Relaxed structures: Pm-3m ScAl3(100) on Fm-3m Cu(100)

5 cells of ScAl3(100) on 13 of Cu(100), with [02-1] along [015]; the film is strained by −0.2% and −0.2% in the plane and +0.4% along its normal. The learned potential PET-MAD placed the film on the substrate, for up to three pairs of terminations. DFT then relaxed up to 6 Å on each side of the interface, with the rest of the substrate held and the rest of the film rigid, and the same atoms of each slab alone.

The interface (45 Al, 91 Cu and 15 Sc atoms), relaxed in r2SCAN+rVV10:
151
Lattice="-7.5718 -5.0479 0 5.0479 -7.5718 0 0 0 35.84" pbc="T T F"
Cu -2.524 -10.097 6.521
Cu 0 -10.097 6.521
Cu -5.048 -7.573 6.521
Cu -2.524 -7.573 6.521
Cu 0 -7.573 6.521
Cu 2.524 -7.573 6.521
Cu -5.048 -5.049 6.521
Cu -2.524 -5.049 6.521
Cu 0 -5.049 6.521
Cu 2.524 -5.049 6.521
Cu -2.524 -2.525 6.521
Cu 0 -2.525 6.521
Cu 0 -0.001 6.521
Cu -1.263 -11.359 8.239
Cu -3.787 -8.835 8.239
Cu -1.263 -8.835 8.239
Cu 1.261 -8.835 8.239
Cu -6.31 -6.311 8.239
Cu -3.787 -6.311 8.239
Cu -1.263 -6.311 8.239
Cu 1.261 -6.311 8.239
Cu 3.785 -6.311 8.239
Cu -3.787 -3.787 8.239
Cu -1.263 -3.787 8.239
Cu 1.261 -3.787 8.239
Cu -1.263 -1.263 8.239
Cu -2.523 -10.095 10.017
Cu 0.001 -10.095 10.017
Cu -5.047 -7.571 10.017
Cu -2.523 -7.571 10.017
Cu 0.001 -7.571 10.017
Cu 2.525 -7.571 10.017
Cu -7.571 -5.047 10.017
Cu -5.047 -5.047 10.017
Cu -2.523 -5.047 10.017
Cu 0.001 -5.047 10.017
Cu 2.525 -5.047 10.017
Cu -2.523 -2.523 10.017
Cu 0.001 -2.523 10.017
Cu -1.262 -11.358 11.771
Cu -3.786 -8.834 11.771
Cu -1.262 -8.834 11.771
Cu 1.262 -8.834 11.771
Cu -6.31 -6.31 11.771
Cu -3.786 -6.31 11.771
Cu -1.262 -6.31 11.771
Cu 1.262 -6.31 11.771
Cu 3.786 -6.31 11.771
Cu -3.786 -3.786 11.771
Cu -1.262 -3.786 11.771
Cu 1.262 -3.786 11.771
Cu -1.262 -1.262 11.771
Cu -2.493 -10.117 13.534
Cu -5.049 -7.571 13.514
Cu -2.491 -7.588 13.526
Cu 5.015 -7.555 13.536
Cu -0.023 -5.076 13.538
Cu 2.505 -5.087 13.52
Cu -5.034 -5.009 13.521
Cu -2.502 -5.015 13.539
Cu -0.034 -2.508 13.528
Cu 0.03 -10.082 13.58
Cu 0.019 -7.599 13.562
Cu 2.495 -7.589 13.581
Cu -2.543 -2.498 13.564
Cu -3.774 -8.888 15.183
Cu -6.324 -6.26 15.193
Cu -3.74 -6.28 15.199
Cu 1.213 -3.81 15.204
Cu -1.232 -11.352 15.317
Cu -1.254 -6.365 15.307
Cu 3.746 -6.321 15.315
Cu -1.272 -3.725 15.317
Cu -1.216 -8.868 15.36
Cu 1.215 -6.34 15.365
Cu -3.743 -3.757 15.369
Cu -1.306 -1.234 15.371
Cu 1.263 -8.836 15.501
Cu -5.035 -7.573 16.75
Cu -2.599 -10.12 17.042
Cu -2.653 -7.668 17.024
Cu -2.467 -5.117 17.046
Cu -7.518 -5.019 17.05
Cu -0.066 -4.984 17.041
Cu -4.961 -5.172 17.064
Cu 2.422 -4.924 17.061
Cu 0.154 -2.424 17.058
Cu 0.034 -10.261 17.271
Cu 2.472 -7.409 17.274
Cu -0.203 -7.621 17.363
Cu -2.316 -2.48 17.382
Al 0.787 -6.068 19.038
Al -3.354 -4.042 19.033
Al -1.51 -9.383 19.083
Al 1.245 -8.84 19.056
Al -5.106 -7.59 19.079
Al -2.15 -6.605 19.107
Al 3.497 -5.482 19.107
Al -6.054 -4.641 19.113
Al -0.43 -3.517 19.109
Al -1.046 -0.732 19.087
Al 0.179 -10.58 21.129
Al -3.277 -8.56 21.102
Al 2.298 -7.109 21.13
Al 0.699 -1.56 21.115
Sc -0.484 -7.787 21.219
Sc -4.106 -5.793 21.201
Al -1.289 -5.059 21.206
Sc 1.527 -4.329 21.208
Sc -2.09 -2.329 21.22
Sc -2.547 -11.37 21.286
Al -1.535 -9.581 23.248
Al 1.236 -8.846 23.246
Al 4.007 -8.109 23.25
Al -5.074 -7.584 23.226
Al -2.304 -6.829 23.236
Al 0.485 -6.061 23.243
Al 3.262 -5.307 23.248
Al -5.836 -4.812 23.248
Al -3.063 -4.059 23.242
Al -0.274 -3.291 23.239
Sc -2.551 -11.37 25.289
Al 0.228 -10.612 25.294
Al -3.306 -8.592 25.294
Sc -0.531 -7.836 25.289
Al 2.247 -7.078 25.294
Sc -4.065 -5.817 25.289
Al -1.287 -5.059 25.294
Sc 1.488 -4.303 25.289
Sc -2.046 -2.284 25.289
Al 0.732 -1.526 25.294
Al -1.541 -9.599 27.363
Al 1.238 -8.84 27.363
Al 4.012 -8.085 27.363
Al -5.074 -7.58 27.363
Al -2.296 -6.821 27.363
Al 0.478 -6.066 27.363
Al 3.257 -5.307 27.363
Al -5.829 -4.802 27.363
Al -3.055 -4.046 27.363
Al -0.276 -3.288 27.363
Sc -2.553 -11.367 29.374
Al 0.226 -10.608 29.398
Al -3.308 -8.589 29.398
Sc -0.534 -7.834 29.374
Al 2.245 -7.075 29.398
Sc -4.068 -5.815 29.374
Al -1.289 -5.056 29.398
Sc 1.485 -4.3 29.374
Sc -2.048 -2.281 29.374
Al 0.731 -1.522 29.398

The strained slab of Pm-3m ScAl3(100) alone (45 Al and 15 Sc atoms), relaxed in r2SCAN+rVV10:
60
Lattice="-7.5718 -5.0479 0 5.0479 -7.5718 0 0 0 24" pbc="T T F"
Al -1.545 -9.608 6.836
Al 1.231 -8.851 6.835
Al 4.008 -8.094 6.836
Al -5.079 -7.589 6.836
Al -2.302 -6.832 6.835
Al 0.474 -6.075 6.836
Al 3.251 -5.317 6.835
Al -5.836 -4.812 6.835
Al -3.06 -4.056 6.836
Al -0.283 -3.298 6.835
Al 0.222 -10.618 8.896
Al -3.312 -8.599 8.896
Al 2.241 -7.085 8.896
Al -1.293 -5.065 8.896
Al 0.726 -1.532 8.896
Sc -2.555 -11.375 8.973
Sc -0.535 -7.842 8.973
Sc -4.069 -5.822 8.973
Sc 1.484 -4.308 8.973
Sc -2.05 -2.289 8.973
Al -1.545 -9.609 10.992
Al 1.231 -8.851 10.992
Al 4.008 -8.095 10.992
Al -5.078 -7.59 10.992
Al -2.302 -6.832 10.992
Al 0.474 -6.075 10.992
Al 3.251 -5.318 10.992
Al -5.836 -4.813 10.992
Al -3.059 -4.056 10.992
Al -0.283 -3.299 10.992
Sc -2.555 -11.376 13.036
Al 0.224 -10.618 13.041
Al -3.31 -8.599 13.041
Sc -0.536 -7.843 13.036
Al 2.243 -7.085 13.041
Sc -4.069 -5.823 13.036
Al -1.291 -5.065 13.041
Sc 1.484 -4.309 13.036
Sc -2.05 -2.29 13.036
Al 0.728 -1.532 13.041
Al -1.545 -9.605 15.11
Al 1.234 -8.847 15.11
Al 4.008 -8.091 15.11
Al -5.078 -7.586 15.11
Al -2.3 -6.827 15.11
Al 0.474 -6.072 15.11
Al 3.253 -5.313 15.11
Al -5.833 -4.808 15.11
Al -3.059 -4.053 15.11
Al -0.28 -3.294 15.11
Sc -2.557 -11.373 17.12
Al 0.222 -10.614 17.144
Al -3.312 -8.595 17.144
Sc -0.538 -7.84 17.12
Al 2.241 -7.081 17.144
Sc -4.072 -5.821 17.12
Al -1.293 -5.062 17.144
Sc 1.481 -4.306 17.12
Sc -2.053 -2.287 17.12
Al 0.727 -1.528 17.144

The interface (45 Al, 91 Cu and 15 Sc atoms), relaxed in r2SCAN+rVV10:
151
Lattice="-7.5718 -5.0479 0 5.0479 -7.5718 0 0 0 36" pbc="T T F"
Cu -2.524 -10.097 6.542
Cu 0 -10.097 6.542
Cu -5.048 -7.573 6.542
Cu -2.524 -7.573 6.542
Cu 0 -7.573 6.542
Cu 2.524 -7.573 6.542
Cu -5.048 -5.049 6.542
Cu -2.524 -5.049 6.542
Cu 0 -5.049 6.542
Cu 2.524 -5.049 6.542
Cu -2.524 -2.525 6.542
Cu 0 -2.525 6.542
Cu 0 -0.001 6.542
Cu -1.263 -11.359 8.26
Cu -3.787 -8.835 8.26
Cu -1.263 -8.835 8.26
Cu 1.261 -8.835 8.26
Cu -6.31 -6.311 8.26
Cu -3.787 -6.311 8.26
Cu -1.263 -6.311 8.26
Cu 1.261 -6.311 8.26
Cu 3.785 -6.311 8.26
Cu -3.787 -3.787 8.26
Cu -1.263 -3.787 8.26
Cu 1.261 -3.787 8.26
Cu -1.263 -1.263 8.26
Cu -2.523 -10.095 10.038
Cu 0.001 -10.095 10.038
Cu -5.047 -7.571 10.038
Cu -2.523 -7.571 10.038
Cu 0.001 -7.571 10.038
Cu 2.525 -7.571 10.038
Cu -7.571 -5.047 10.038
Cu -5.047 -5.047 10.038
Cu -2.523 -5.047 10.038
Cu 0.001 -5.047 10.038
Cu 2.525 -5.047 10.038
Cu -2.523 -2.523 10.038
Cu 0.001 -2.523 10.038
Cu -1.262 -11.358 11.792
Cu -3.786 -8.834 11.792
Cu -1.262 -8.834 11.792
Cu 1.262 -8.834 11.792
Cu -6.31 -6.31 11.792
Cu -3.786 -6.31 11.792
Cu -1.262 -6.31 11.792
Cu 1.262 -6.31 11.792
Cu 3.786 -6.31 11.792
Cu -3.786 -3.786 11.792
Cu -1.262 -3.786 11.792
Cu 1.262 -3.786 11.792
Cu -1.262 -1.262 11.792
Cu -0.003 -10.096 13.546
Cu 2.542 -7.554 13.548
Cu -2.506 -5.066 13.549
Cu -2.557 -10.082 13.563
Cu -5.07 -7.588 13.587
Cu -2.545 -7.558 13.55
Cu 0.012 -7.54 13.561
Cu -5.063 -5.083 13.562
Cu 0.025 -5.034 13.586
Cu 2.512 -5.025 13.588
Cu -2.491 -2.539 13.561
Cu 0.018 -2.549 13.585
Cu -0.014 -0.021 13.551
Cu -1.321 -11.38 15.245
Cu -1.289 -8.774 15.245
Cu 1.321 -8.814 15.236
Cu -3.77 -3.844 15.237
Cu -3.824 -6.349 15.327
Cu -1.228 -6.277 15.326
Cu 3.755 -6.279 15.327
Cu -1.221 -1.304 15.324
Cu -3.789 -8.796 15.408
Cu -6.347 -6.319 15.406
Cu 1.305 -6.31 15.391
Cu -1.257 -3.829 15.391
Cu 1.268 -3.786 15.433
Cu 0.001 -10.088 16.725
Cu -2.592 -12.469 17.098
Cu -2.396 -9.985 17.143
Cu 0.115 -7.693 17.133
Cu 2.594 -7.744 17.079
Cu -2.362 -7.492 17.105
Cu -2.688 -5.107 17.076
Cu -5.165 -4.919 17.139
Cu -2.648 -2.64 17.128
Cu -5.102 -7.434 17.246
Cu 0.068 -5.195 17.215
Cu 2.669 -5.009 17.231
Cu -0.144 -2.606 17.231
Al 1.271 -3.83 19.075
Sc 0.023 -10.17 19.204
Al -2.817 -11.009 19.316
Sc -3.536 -8.263 19.286
Al -0.842 -7.337 19.335
Sc 1.909 -6.595 19.282
Al -4.172 -5.432 19.299
Sc -1.484 -4.489 19.28
Al -2.196 -1.722 19.321
Sc 0.638 -1.073 19.284
Al -1.751 -9.173 21.3
Al 1.005 -8.39 21.297
Al 3.8 -7.631 21.306
Al -5.257 -7.151 21.31
Al -2.512 -6.373 21.306
Al 0.234 -5.591 21.312
Al 3.02 -4.888 21.313
Al -6.019 -4.355 21.3
Al -3.261 -3.578 21.297
Al -0.467 -2.806 21.309
Al -2.762 -10.923 23.364
Sc 0.016 -10.159 23.378
Sc -3.521 -8.149 23.374
Al -0.75 -7.382 23.361
Sc 2.025 -6.624 23.375
Al -4.268 -5.365 23.365
Sc -1.498 -4.597 23.375
Al 1.276 -3.848 23.389
Al -2.255 -1.823 23.362
Sc 0.53 -1.074 23.374
Al -1.751 -9.15 25.424
Al 1.024 -8.391 25.425
Al 3.802 -7.636 25.424
Al -5.284 -7.131 25.424
Al -2.51 -6.372 25.425
Al 0.268 -5.617 25.424
Al 3.043 -4.858 25.425
Al -6.043 -4.353 25.425
Al -3.265 -3.597 25.424
Al -0.491 -2.839 25.425
Al -2.762 -10.915 27.516
Sc 0.013 -10.159 27.456
Sc -3.521 -8.14 27.456
Al -0.743 -7.382 27.516
Sc 2.032 -6.626 27.456
Al -4.276 -5.362 27.516
Sc -1.502 -4.607 27.456
Al 1.276 -3.848 27.516
Al -2.257 -1.829 27.516
Sc 0.517 -1.073 27.456
Al -1.753 -9.146 29.562
Al 1.024 -8.392 29.559
Al 3.8 -7.631 29.562
Al -5.286 -7.126 29.562
Al -2.51 -6.372 29.559
Al 0.266 -5.612 29.562
Al 3.043 -4.858 29.559
Al -6.043 -4.353 29.559
Al -3.267 -3.593 29.562
Al -0.491 -2.839 29.559

The strained slab of Pm-3m ScAl3(100) alone (45 Al and 15 Sc atoms), relaxed in r2SCAN+rVV10:
60
Lattice="-7.5718 -5.0479 0 5.0479 -7.5718 0 0 0 24" pbc="T T F"
Sc 0.018 -10.17 6.822
Sc -3.515 -8.151 6.822
Sc 2.037 -6.636 6.822
Sc -1.496 -4.617 6.822
Sc 0.523 -1.084 6.822
Al -2.758 -10.927 6.927
Al -0.739 -7.394 6.927
Al -4.272 -5.375 6.927
Al 1.28 -3.86 6.928
Al -2.253 -1.841 6.927
Al -1.748 -9.161 8.879
Al 1.028 -8.403 8.879
Al 3.804 -7.646 8.879
Al -5.282 -7.141 8.879
Al -2.506 -6.384 8.879
Al 0.271 -5.627 8.879
Al 3.047 -4.87 8.879
Al -6.039 -4.365 8.879
Al -3.263 -3.608 8.879
Al -0.487 -2.851 8.879
Al -2.758 -10.928 10.965
Sc 0.018 -10.171 10.957
Sc -3.515 -8.152 10.957
Al -0.739 -7.394 10.965
Sc 2.038 -6.637 10.957
Al -4.272 -5.375 10.965
Sc -1.496 -4.618 10.957
Al 1.28 -3.861 10.965
Al -2.253 -1.841 10.965
Sc 0.523 -1.084 10.957
Al -1.747 -9.162 13.007
Al 1.027 -8.403 13.008
Al 3.805 -7.648 13.007
Al -5.281 -7.143 13.007
Al -2.506 -6.384 13.008
Al 0.272 -5.628 13.007
Al 3.046 -4.87 13.008
Al -6.04 -4.365 13.008
Al -3.262 -3.609 13.007
Al -0.487 -2.851 13.008
Sc 0.016 -10.171 15.039
Sc -3.518 -8.152 15.039
Sc 2.035 -6.638 15.039
Sc -1.498 -4.619 15.039
Sc 0.521 -1.085 15.039
Al -2.759 -10.927 15.099
Al -0.74 -7.394 15.099
Al -4.273 -5.374 15.099
Al 1.28 -3.86 15.099
Al -2.254 -1.841 15.099
Al -1.75 -9.157 17.146
Al 1.027 -8.404 17.142
Al 3.803 -7.643 17.146
Al -5.283 -7.138 17.146
Al -2.507 -6.384 17.142
Al 0.27 -5.624 17.146
Al 3.046 -4.87 17.142
Al -6.04 -4.365 17.142
Al -3.264 -3.605 17.146
Al -0.488 -2.851 17.142
